Relaxed crystal structures

Ca2W3O8 (Cm), relaxed in r2SCAN+U:
{"group": "Cm", "cell": {"a": 11.528, "b": 5.834, "c": 5.065, "beta": 105.64}, "sites": [["Ca", "2a", 0, 0, 0], ["Ca", "2a", 0.4416, 0, 0.3269], ["W", "2a", 0.714, 0, 0.0996], ["W", "4b", 0.2142, 0.2694, 0.6687], ["O", "2a", 0.1162, 0, 0.7185], ["O", "2a", 0.3082, 0, 0.5777], ["O", "2a", 0.5797, 0, 0.7378], ["O", "2a", 0.8195, 0, 0.5308], ["O", "4b", 0.117, 0.2771, 0.2647], ["O", "4b", 0.3333, 0.2698, 0.0352]]}

Li2HfWO6 (R3), relaxed in r2SCAN+U:
{"group": "R3", "cell": {"a": 5.154, "c": 13.844}, "sites": [["W", "3a", 0, 0, 0], ["Hf", "3a", 0, 0, 0.5035], ["Li", "3a", 0, 0, 0.2824], ["Li", "3a", 0, 0, 0.7889], ["O", "9b", 0.0389, 0.3278, 0.0689], ["O", "9b", 0.306, 0.2838, 0.908]]}

Ca2MgWO6 (R3), relaxed in r2SCAN+U:
{"group": "R3", "cell": {"a": 5.494, "c": 13.406}, "sites": [["W", "3a", 0, 0, 0], ["Mg", "3a", 0, 0, 0.5015], ["Ca", "3a", 0, 0, 0.2608], ["Ca", "3a", 0, 0, 0.7628], ["O", "9b", 0.0842, 0.3233, 0.0772], ["O", "9b", 0.3131, 0.2369, 0.9142]]}

NaYMgWO6 (P21), relaxed in r2SCAN+U:
{"group": "P2_1", "cell": {"a": 5.337, "b": 5.5, "c": 7.783, "beta": 90.28}, "sites": [["Y", "2a", 0.7364, 0.065, -0.0007], ["Na", "2a", 0.7525, 0.9688, 0.4988], ["W", "2a", 0.7607, 0.503, 0.2634], ["Mg", "2a", 0.2495, 0.0097, 0.253], ["O", "2a", 0.8531, 0.4692, 0.0046], ["O", "2a", 0.6728, 0.5327, 0.4882], ["O", "2a", 0.4666, 0.3058, 0.1868], ["O", "2a", 0.0533, 0.6831, 0.2778], ["O", "2a", 0.5582, 0.7811, 0.1865], ["O", "2a", 0.9244, 0.2026, 0.2826]]}

Ca3WO6 (R3), relaxed in r2SCAN+U:
{"group": "R3", "cell": {"a": 5.657, "c": 14.428}, "sites": [["W", "3a", 0, 0, 0], ["Ca", "3a", 0, 0, 0.5082], ["Ca", "3a", 0, 0, 0.2846], ["Ca", "3a", 0, 0, 0.7832], ["O", "9b", 0.0547, 0.3117, 0.0673], ["O", "9b", 0.2815, 0.2529, 0.9135]]}

NaBaLaWO6 (P21), relaxed in r2SCAN+U:
{"group": "P2_1", "cell": {"a": 5.769, "b": 5.888, "c": 8.328, "beta": 90.24}, "sites": [["La", "2a", 0.7441, 0.055, -0.0021], ["Ba", "2a", 0.7575, 0.9715, 0.4992], ["W", "2a", 0.7591, 0.5002, 0.2405], ["Na", "2a", 0.2533, 0.0062, 0.2501], ["O", "2a", 0.8473, 0.4658, 0.0135], ["O", "2a", 0.6945, 0.5146, 0.463], ["O", "2a", 0.4855, 0.3175, 0.1877], ["O", "2a", 0.0292, 0.6788, 0.2642], ["O", "2a", 0.5712, 0.7639, 0.1869], ["O", "2a", 0.9238, 0.2224, 0.2716]]}

NaCaScWO6 (P21), relaxed in r2SCAN+U:
{"group": "P2_1", "cell": {"a": 5.449, "b": 5.558, "c": 7.82, "beta": 90.17}, "sites": [["Ca", "2a", 0.74, 0.05, -0.0004], ["Na", "2a", 0.7543, 0.9713, 0.4999], ["W", "2a", 0.7546, 0.5027, 0.2559], ["Sc", "2a", 0.2503, 0.0068, 0.2511], ["O", "2a", 0.8357, 0.4766, 0.0076], ["O", "2a", 0.6716, 0.5246, 0.4858], ["O", "2a", 0.4702, 0.3001, 0.1985], ["O", "2a", 0.0395, 0.6891, 0.2812], ["O", "2a", 0.5531, 0.7768, 0.1972], ["O", "2a", 0.9351, 0.2108, 0.2847]]}

NaLaMgWO6 (P21), relaxed in r2SCAN+U:
{"group": "P2_1", "cell": {"a": 5.513, "b": 5.524, "c": 7.898, "beta": 90.22}, "sites": [["La", "2a", 0.7475, 0.038, 0.0006], ["Na", "2a", 0.758, 0.9964, 0.4996], ["W", "2a", 0.752, 0.5134, 0.2684], ["Mg", "2a", 0.2519, 0.0155, 0.2561], ["O", "2a", 0.8201, 0.5029, 0.0067], ["O", "2a", 0.6743, 0.5288, 0.491], ["O", "2a", 0.4861, 0.2958, 0.2032], ["O", "2a", 0.0187, 0.7225, 0.276], ["O", "2a", 0.5325, 0.7745, 0.2032], ["O", "2a", 0.9533, 0.2381, 0.2782]]}

Ca3WO6 (R3), relaxed in r2SCAN:
{"group": "R3", "cell": {"a": 5.656, "c": 14.418}, "sites": [["W", "3a", 0, 0, 0], ["Ca", "3a", 0, 0, 0.5083], ["Ca", "3a", 0, 0, 0.2845], ["Ca", "3a", 0, 0, 0.7833], ["O", "9b", 0.0549, 0.3116, 0.0673], ["O", "9b", 0.2816, 0.2529, 0.9135]]}

Mg3WO6 (R3), relaxed in r2SCAN:
{"group": "R3", "cell": {"a": 5.128, "c": 13.829}, "sites": [["W", "3a", 0, 0, 0], ["Mg", "3a", 0, 0, 0.508], ["Mg", "3a", 0, 0, 0.2943], ["Mg", "3a", 0, 0, 0.7961], ["O", "9b", 0.0339, 0.3341, 0.0673], ["O", "9b", 0.2957, 0.2878, 0.9069]]}

Li2Mg3HfW2O12 (R3), relaxed in r2SCAN+U:
{"group": "R3", "cell": {"a": 5.142, "c": 27.772}, "sites": [["W", "3a", 0, 0, 0], ["W", "3a", 0, 0, 0.5029], ["Li", "3a", 0, 0, 0.1467], ["Li", "3a", 0, 0, 0.3971], ["Mg", "3a", 0, 0, 0.2522], ["Mg", "3a", 0, 0, 0.6449], ["Mg", "3a", 0, 0, 0.8988], ["Hf", "3a", 0, 0, 0.7555], ["O", "9b", 0.9502, 0.662, 0.0343], ["O", "9b", 0.7028, 0.7151, 0.9541], ["O", "9b", 0.9746, 0.6759, 0.5358], ["O", "9b", 0.6959, 0.7136, 0.4555]]}

Li2Mg6HfW3O18 (P3), relaxed in r2SCAN+U:
{"group": "P3", "cell": {"a": 5.137, "c": 13.868}, "sites": [["W", "1a", 0, 0, 0], ["W", "1b", "1/3", "2/3", 0.3401], ["W", "1c", "2/3", "1/3", 0.6679], ["Li", "1b", "1/3", "2/3", 0.1292], ["Li", "1a", 0, 0, 0.2942], ["Hf", "1c", "2/3", "1/3", 0.1784], ["Mg", "1c", "2/3", "1/3", 0.4658], ["Mg", "1a", 0, 0, 0.5058], ["Mg", "1b", "1/3", "2/3", 0.6288], ["Mg", "1a", 0, 0, 0.7955], ["Mg", "1b", "1/3", "2/3", 0.8412], ["Mg", "1c", "2/3", "1/3", 0.9568], ["O", "3d", 0.9508, 0.662, 0.0684], ["O", "3d", 0.0297, 0.3802, 0.2445], ["O", "3d", 0.3082, 0.342, 0.4053], ["O", "3d", 0.3696, 0.0465, 0.5759], ["O", "3d", 0.6318, 0.9991, 0.7357], ["O", "3d", 0.7044, 0.7142, 0.9075]]}

Li2Mg9HfW4O24 (R3), relaxed in r2SCAN+U:
{"group": "R3", "cell": {"a": 5.135, "c": 55.443}, "sites": [["W", "3a", 0, 0, 0], ["W", "3a", 0, 0, 0.2501], ["W", "3a", 0, 0, 0.5005], ["W", "3a", 0, 0, 0.7518], ["Li", "3a", 0, 0, 0.0737], ["Li", "3a", 0, 0, 0.6991], ["Hf", "3a", 0, 0, 0.378], ["Mg", "3a", 0, 0, 0.1267], ["Mg", "3a", 0, 0, 0.1991], ["Mg", "3a", 0, 0, 0.3225], ["Mg", "3a", 0, 0, 0.45], ["Mg", "3a", 0, 0, 0.5738], ["Mg", "3a", 0, 0, 0.627], ["Mg", "3a", 0, 0, 0.824], ["Mg", "3a", 0, 0, 0.8771], ["Mg", "3a", 0, 0, 0.9489], ["O", "9b", 0.0493, 0.3381, 0.017], ["O", "9b", 0.9702, 0.62, 0.0611], ["O", "9b", 0.6917, 0.6581, 0.1014], ["O", "9b", 0.6302, 0.9535, 0.1441], ["O", "9b", 0.3679, 0.0012, 0.184], ["O", "9b", 0.2956, 0.2875, 0.2271], ["O", "9b", 0.0342, 0.3341, 0.2671], ["O", "9b", 0.9622, 0.6193, 0.3101]]}
